Relaxed structures: P-3m1 HfSe2(0001) on P213 FeSi(100)

5 cells of HfSe2(0001) on 3 of FeSi(100), with [1-100] along [011]; the film is strained by −0.6% and −4.3% in the plane and +2.1% along its normal. The learned potential PET-MAD placed the film on the substrate, for up to three pairs of terminations. DFT then relaxed up to 6 Å on each side of the interface, with the rest of the substrate held and the rest of the film rigid, and the same atoms of each slab alone.

The interface (66 Fe, 20 Hf, 40 Se and 66 Si atoms), relaxed in r2SCAN+rVV10:
192
Lattice="4.3987 4.3987 0 -8.7973 4.3987 0 0 0 60.48" pbc="T T F"
Si -0.514 1.784 6.643
Si -4.913 6.183 6.643
Si -0.514 6.183 6.643
Fe -2.708 2.608 6.677
Fe 1.69 2.608 6.677
Fe -2.708 7.007 6.677
Si -6.999 4.802 7.31
Si -2.601 4.802 7.31
Si 1.798 4.802 7.31
Fe -4.859 3.939 7.52
Fe -0.46 3.939 7.52
Fe 3.938 3.939 7.52
Fe 0.479 1.694 8.751
Si -1.795 2.604 8.788
Si 2.604 2.604 8.788
Fe -3.919 6.093 8.751
Fe 0.479 6.093 8.751
Si -1.795 7.003 8.788
Si -3.997 3.992 9.614
Si 0.401 3.992 9.614
Si -3.997 8.391 9.614
Fe -6.106 4.891 9.706
Fe -1.707 4.891 9.706
Fe 2.691 4.892 9.706
Fe -2.693 2.692 10.904
Fe 1.706 2.692 10.904
Fe -2.693 7.091 10.904
Si -0.408 1.797 11.001
Si -4.806 6.195 11.001
Si -0.408 6.195 11.001
Si -6.999 4.8 11.797
Si -2.601 4.8 11.797
Si 1.798 4.8 11.797
Fe -4.895 3.902 11.892
Fe -0.497 3.902 11.892
Fe 3.902 3.902 11.892
Fe 0.497 1.703 13.098
Fe -3.902 6.101 13.098
Fe 0.497 6.101 13.098
Si -1.798 2.601 13.194
Si 2.601 2.601 13.194
Si -1.798 6.999 13.194
Si -3.997 3.997 13.996
Si 0.401 3.997 13.996
Si -3.997 8.396 13.996
Fe -6.101 4.895 14.091
Fe -1.703 4.895 14.091
Fe 2.696 4.895 14.091
Fe -2.696 2.696 15.298
Fe 1.703 2.696 15.298
Fe -2.696 7.095 15.298
Si -0.401 1.798 15.393
Si -4.8 6.197 15.393
Si -0.401 6.197 15.393
Si -6.999 4.8 16.196
Si -2.601 4.8 16.196
Si 1.798 4.8 16.196
Fe -4.895 3.902 16.291
Fe -0.497 3.902 16.291
Fe 3.902 3.902 16.291
Fe 0.497 1.703 17.497
Fe -3.902 6.101 17.497
Fe 0.497 6.101 17.497
Si -1.798 2.601 17.592
Si 2.601 2.601 17.592
Si -1.798 6.999 17.592
Si -3.997 3.997 18.395
Si 0.401 3.997 18.395
Si -3.997 8.396 18.395
Fe -6.101 4.895 18.49
Fe -1.703 4.895 18.49
Fe 2.696 4.895 18.49
Fe -2.696 2.696 19.696
Fe 1.703 2.696 19.696
Fe -2.696 7.095 19.696
Si -0.401 1.798 19.792
Si -4.8 6.197 19.792
Si -0.401 6.197 19.792
Si -6.999 4.8 20.594
Si -2.601 4.8 20.594
Si 1.798 4.8 20.594
Fe -4.895 3.902 20.69
Fe -0.497 3.902 20.69
Fe 3.902 3.902 20.69
Fe 0.497 1.703 21.896
Fe -3.902 6.101 21.896
Fe 0.497 6.101 21.896
Si -1.798 2.601 21.991
Si 2.601 2.601 21.991
Si -1.798 6.999 21.991
Si -3.997 3.997 22.794
Si 0.401 3.997 22.794
Si -3.997 8.396 22.794
Fe -6.101 4.895 22.889
Fe -1.703 4.895 22.889
Fe 2.696 4.895 22.889
Fe -2.696 2.696 24.095
Fe 1.703 2.696 24.095
Fe -2.696 7.095 24.095
Si -0.401 1.798 24.19
Si -4.8 6.197 24.19
Si -0.401 6.197 24.19
Si -7.008 4.802 24.997
Si -2.608 4.802 24.992
Si 1.802 4.797 25.002
Fe -4.893 3.904 25.075
Fe -0.493 3.901 25.071
Fe 3.906 3.908 25.089
Fe 0.496 1.711 26.295
Fe -3.911 6.108 26.283
Fe 0.501 6.094 26.281
Si -1.794 2.61 26.379
Si 2.606 2.624 26.397
Si -1.801 7.021 26.377
Si -3.996 3.983 27.197
Si 0.391 3.983 27.199
Fe -6.106 4.915 27.234
Fe -1.71 4.917 27.215
Si -3.993 8.402 27.231
Fe 2.721 4.909 27.301
Fe -2.659 2.634 28.445
Fe 1.731 2.669 28.479
Fe -2.687 7.059 28.45
Si -0.381 1.807 28.715
Si -4.829 6.207 28.676
Si -0.421 6.217 28.654
Si -2.746 4.822 29.245
Si -7.046 4.829 29.343
Si 1.603 4.826 29.299
Fe -4.888 3.979 29.405
Fe -0.581 4.024 29.417
Fe -4.829 8.362 29.602
Se -4.59 3.466 31.691
Se -0.975 4.285 31.723
Se -3.776 7.022 31.731
Se 2.526 5.127 31.752
Se 1.613 1.706 31.872
Hf -2.517 2.842 33.328
Hf -1.663 6.377 33.303
Hf -5.173 5.511 33.432
Hf 0.153 0.215 33.456
Hf 1.026 3.707 33.468
Se -3.1 4.862 34.906
Se 0.359 5.802 34.911
Se -0.535 2.253 34.987
Se 3.044 3.117 35.049
Se -6.618 3.952 34.982
Se 1.539 1.63 38.026
Se -4.619 3.389 38.026
Se -1.1 4.269 38.026
Se 2.419 5.148 38.026
Se -3.739 6.908 38.026
Hf 0.061 0.153 39.622
Hf -2.578 2.792 39.622
Hf 0.941 3.672 39.622
Hf -5.218 5.432 39.622
Hf -1.699 6.311 39.622
Se -0.539 2.195 41.217
Se 2.98 3.075 41.217
Se -6.697 3.955 41.217
Se -3.179 4.834 41.217
Se 0.34 5.714 41.217
Se 1.539 1.63 44.346
Se -4.619 3.389 44.346
Se -1.1 4.269 44.346
Se 2.419 5.148 44.346
Se -3.739 6.908 44.346
Hf 0.061 0.153 45.942
Hf -2.578 2.792 45.942
Hf 0.941 3.672 45.942
Hf -5.218 5.432 45.942
Hf -1.699 6.311 45.942
Se -0.539 2.195 47.537
Se 2.98 3.075 47.537
Se -6.697 3.955 47.537
Se -3.179 4.834 47.537
Se 0.34 5.714 47.537
Se 1.497 1.592 50.701
Se -4.661 3.352 50.701
Se -1.142 4.232 50.701
Se 2.377 5.111 50.701
Se -3.781 6.871 50.701
Hf 0.013 0.104 52.293
Hf -2.627 2.744 52.293
Hf 0.892 3.623 52.293
Hf -5.266 5.383 52.293
Hf -1.747 6.262 52.293
Se -0.589 2.147 53.886
Se 2.93 3.027 53.886
Se -6.747 3.907 53.886
Se -3.228 4.786 53.886
Se 0.291 5.666 53.886

The strained slab of P-3m1 HfSe2(0001) alone (20 Hf and 40 Se atoms), relaxed in r2SCAN+rVV10:
60
Lattice="4.3987 4.3987 0 -8.7973 4.3987 0 0 0 35.84" pbc="T T F"
Se 1.663 1.779 6.83
Se -4.495 3.538 6.834
Se -0.977 4.419 6.835
Se 2.542 5.299 6.833
Se -3.615 7.058 6.834
Hf 0.183 0.288 8.425
Hf -2.455 2.929 8.428
Hf 1.063 3.807 8.426
Hf -5.095 5.567 8.425
Hf -1.575 6.447 8.429
Se -0.422 2.334 10.018
Se 3.097 3.215 10.018
Se -6.58 4.095 10.018
Se -3.062 4.974 10.019
Se 0.457 5.852 10.019
Se 1.551 1.66 13.149
Se -4.607 3.42 13.149
Se -1.088 4.3 13.149
Se 2.431 5.179 13.149
Se -3.728 6.939 13.149
Hf 0.072 0.184 14.745
Hf -2.567 2.823 14.745
Hf 0.952 3.703 14.745
Hf -5.206 5.463 14.745
Hf -1.687 6.342 14.745
Se -0.528 2.226 16.34
Se 2.991 3.106 16.34
Se -6.686 3.986 16.34
Se -3.167 4.865 16.34
Se 0.352 5.745 16.34
Se 1.551 1.66 19.469
Se -4.607 3.42 19.469
Se -1.088 4.3 19.469
Se 2.431 5.179 19.469
Se -3.728 6.939 19.469
Hf 0.072 0.184 21.065
Hf -2.567 2.823 21.065
Hf 0.952 3.703 21.065
Hf -5.206 5.463 21.065
Hf -1.687 6.342 21.065
Se -0.528 2.226 22.66
Se 2.991 3.106 22.66
Se -6.686 3.986 22.66
Se -3.167 4.865 22.66
Se 0.352 5.745 22.66
Se 1.509 1.623 25.825
Se -4.649 3.383 25.825
Se -1.13 4.263 25.825
Se 2.389 5.142 25.825
Se -3.77 6.902 25.825
Hf 0.024 0.135 27.416
Hf -2.615 2.774 27.416
Hf 0.904 3.654 27.416
Hf -5.254 5.414 27.416
Hf -1.735 6.293 27.416
Se -0.577 2.178 29.009
Se 2.942 3.058 29.009
Se -6.735 3.937 29.009
Se -3.216 4.817 29.009
Se 0.302 5.697 29.009
